Relaxed structures: Fm-3m Cu(110) on P63/mmc SrIn2P2(0001)

8 cells of Cu(110) on 5 of SrIn2P2(0001), with [001] along [1-100]; the film is strained by +1.7% and −0.3% in the plane and −0.1% along its normal. The learned potential PET-MAD placed the film on the substrate, for up to three pairs of terminations. DFT then relaxed up to 6 Å on each side of the interface, with the rest of the substrate held and the rest of the film rigid, and the same atoms of each slab alone.

The interface (Cu80In30P30Sr15), relaxed in r2SCAN+rVV10:
155
Lattice="0 7.1145 0 -10.269 -3.5573 0 0 0 50.4" pbc="T T F"
In -8.216 -2.37 6.766
In -6.162 1.188 6.766
In -2.054 1.188 6.766
In -4.108 4.745 6.766
In 0 4.745 6.766
P -6.161 -1.183 7.978
P -8.215 2.374 7.978
P -4.108 2.375 7.978
P 0 2.374 7.978
P -2.054 5.932 7.978
Sr -8.215 0.002 9.905
Sr -4.107 0.002 9.905
Sr 0 0.002 9.905
Sr -6.161 3.559 9.905
Sr -2.054 3.559 9.905
P -8.215 -2.372 11.888
P -6.161 1.186 11.888
P -2.054 1.186 11.888
P -4.108 4.743 11.888
P 0 4.743 11.888
In -6.161 -1.186 13.023
In -8.215 2.371 13.023
In -4.108 2.372 13.023
In 0 2.372 13.023
In -2.054 5.929 13.023
In -6.161 -1.186 15.802
In -8.215 2.371 15.802
In -4.108 2.372 15.802
In 0 2.372 15.802
In -2.054 5.929 15.802
P -8.215 -2.372 16.936
P -6.161 1.186 16.936
P -2.054 1.186 16.936
P -4.108 4.743 16.936
P 0 4.743 16.936
Sr -8.215 0 18.882
Sr -4.108 0 18.882
Sr 0 0 18.882
Sr -6.161 3.557 18.882
Sr -2.054 3.557 18.882
P -6.161 -1.186 20.828
P -8.215 2.371 20.828
P -4.108 2.372 20.828
P 0 2.372 20.828
P -2.054 5.929 20.828
In -8.215 -2.372 21.963
In -6.161 1.186 21.963
In -2.054 1.186 21.963
In -4.108 4.743 21.963
In 0 4.743 21.963
In -8.215 -2.372 24.742
In -6.161 1.186 24.742
In -2.054 1.186 24.742
In -4.108 4.743 24.742
In 0 4.743 24.742
P -6.161 -1.186 25.876
P -8.215 2.371 25.876
P -4.108 2.372 25.876
P 0 2.372 25.876
P -2.054 5.929 25.876
Sr -8.205 -0.004 27.795
Sr -4.118 -0.006 27.797
Sr -10.259 3.557 27.8
Sr -6.161 3.561 27.799
Sr -2.064 3.557 27.801
P -8.205 -2.354 29.742
P -10.258 1.185 29.716
P -6.162 1.216 29.706
P -2.062 1.184 29.718
P -4.118 4.76 29.752
In -6.165 -1.092 30.943
In -8.237 2.408 30.928
In -4.085 2.403 30.928
In -0.029 2.377 30.911
In -2.018 5.934 30.913
Cu -10.035 0.872 32.487
Cu -2.295 0.871 32.488
Cu -7.482 4.34 32.581
Cu -4.849 4.337 32.578
Cu -10.003 -2.937 32.724
Cu -7.425 0.675 32.687
Cu -4.909 0.678 32.686
Cu -2.329 4.177 32.723
Cu -6.163 -1.087 33.792
Cu -8.773 -1.025 33.788
Cu -3.56 -1.026 33.784
Cu -8.683 2.481 33.778
Cu -3.646 2.482 33.78
Cu -0.964 2.507 33.768
Cu -6.166 2.55 33.779
Cu -1.099 6.065 33.77
Cu -10.024 0.766 35.03
Cu -2.305 0.766 35.032
Cu -10.011 -2.866 35.117
Cu -7.432 0.716 35.107
Cu -4.899 0.714 35.103
Cu -2.32 4.248 35.115
Cu -7.469 4.298 35.061
Cu -4.861 4.299 35.064
Cu -6.165 -1.072 36.326
Cu -8.748 -1.039 36.305
Cu -3.583 -1.039 36.303
Cu -8.719 2.494 36.32
Cu -6.165 2.525 36.301
Cu -3.611 2.493 36.32
Cu -1.01 2.507 36.307
Cu -1.052 6.062 36.307
Cu -10.015 -2.835 37.579
Cu -10.018 0.733 37.561
Cu -7.445 0.724 37.578
Cu -4.885 0.725 37.576
Cu -2.313 0.732 37.561
Cu -7.454 4.286 37.568
Cu -4.878 4.285 37.569
Cu -2.315 4.28 37.578
Cu -8.733 -1.052 38.83
Cu -6.165 -1.052 38.83
Cu -3.598 -1.052 38.83
Cu -8.733 2.506 38.83
Cu -6.165 2.506 38.83
Cu -3.598 2.506 38.83
Cu -1.031 2.506 38.83
Cu -1.031 6.063 38.83
Cu -10.015 -2.83 40.063
Cu -10.015 0.727 40.063
Cu -7.448 0.727 40.063
Cu -4.881 0.727 40.063
Cu -2.313 0.727 40.063
Cu -7.448 4.284 40.063
Cu -4.881 4.284 40.063
Cu -2.313 4.284 40.063
Cu -8.729 -1.051 41.295
Cu -6.161 -1.051 41.295
Cu -3.594 -1.051 41.295
Cu -8.729 2.506 41.295
Cu -6.161 2.506 41.295
Cu -3.594 2.506 41.295
Cu -1.027 2.506 41.295
Cu -1.027 6.063 41.295
Cu -10.014 -2.832 42.59
Cu -10.014 0.725 42.59
Cu -7.447 0.725 42.59
Cu -4.879 0.725 42.59
Cu -2.312 0.725 42.59
Cu -7.447 4.282 42.59
Cu -4.879 4.282 42.59
Cu -2.312 4.282 42.59
Cu -8.731 -1.054 43.719
Cu -6.164 -1.054 43.719
Cu -3.596 -1.054 43.719
Cu -8.731 2.503 43.719
Cu -6.164 2.503 43.719
Cu -3.596 2.503 43.719
Cu -1.029 2.503 43.719
Cu -1.029 6.061 43.719

The strained slab of Fm-3m Cu(110) alone (Cu80), relaxed in r2SCAN+rVV10:
80
Lattice="0 7.1145 0 -10.269 -3.5573 0 0 0 25.6" pbc="T T F"
Cu -10.017 -2.831 7.249
Cu -10.017 0.726 7.249
Cu -7.449 0.726 7.249
Cu -4.882 0.726 7.249
Cu -2.315 0.726 7.249
Cu -7.449 4.283 7.249
Cu -4.882 4.283 7.249
Cu -2.315 4.283 7.249
Cu -8.733 -1.053 8.373
Cu -6.166 -1.052 8.373
Cu -3.598 -1.052 8.373
Cu -8.733 2.505 8.373
Cu -6.166 2.505 8.373
Cu -3.598 2.505 8.373
Cu -1.031 2.505 8.373
Cu -1.031 6.062 8.373
Cu -10.017 -2.831 9.68
Cu -10.017 0.726 9.68
Cu -7.449 0.727 9.68
Cu -4.882 0.727 9.68
Cu -2.315 0.727 9.68
Cu -7.449 4.284 9.68
Cu -4.882 4.284 9.68
Cu -2.315 4.284 9.68
Cu -8.734 -1.052 10.914
Cu -6.166 -1.052 10.914
Cu -3.599 -1.052 10.914
Cu -8.734 2.505 10.914
Cu -6.166 2.505 10.914
Cu -3.599 2.505 10.914
Cu -1.032 2.505 10.914
Cu -1.032 6.062 10.914
Cu -10.018 -2.831 12.166
Cu -10.018 0.727 12.166
Cu -7.451 0.727 12.166
Cu -4.884 0.726 12.166
Cu -2.316 0.727 12.166
Cu -7.451 4.284 12.166
Cu -4.884 4.284 12.166
Cu -2.316 4.284 12.166
Cu -8.735 -1.052 13.422
Cu -6.168 -1.052 13.422
Cu -3.601 -1.052 13.422
Cu -8.735 2.505 13.422
Cu -6.168 2.505 13.422
Cu -3.601 2.505 13.422
Cu -1.033 2.505 13.422
Cu -1.033 6.063 13.422
Cu -10.018 -2.831 14.655
Cu -10.018 0.726 14.655
Cu -7.45 0.727 14.655
Cu -4.883 0.726 14.655
Cu -2.316 0.727 14.655
Cu -7.45 4.284 14.655
Cu -4.883 4.284 14.655
Cu -2.316 4.284 14.655
Cu -8.731 -1.052 15.887
Cu -6.164 -1.052 15.887
Cu -3.596 -1.052 15.887
Cu -8.731 2.505 15.887
Cu -6.164 2.505 15.887
Cu -3.596 2.505 15.887
Cu -1.029 2.505 15.887
Cu -1.029 6.063 15.887
Cu -10.016 -2.833 17.182
Cu -10.016 0.725 17.182
Cu -7.449 0.725 17.182
Cu -4.881 0.725 17.182
Cu -2.314 0.725 17.182
Cu -7.449 4.282 17.182
Cu -4.881 4.282 17.182
Cu -2.314 4.282 17.182
Cu -8.733 -1.054 18.311
Cu -6.166 -1.054 18.311
Cu -3.599 -1.054 18.311
Cu -8.733 2.503 18.311
Cu -6.166 2.503 18.311
Cu -3.599 2.503 18.311
Cu -1.031 2.503 18.311
Cu -1.031 6.06 18.311
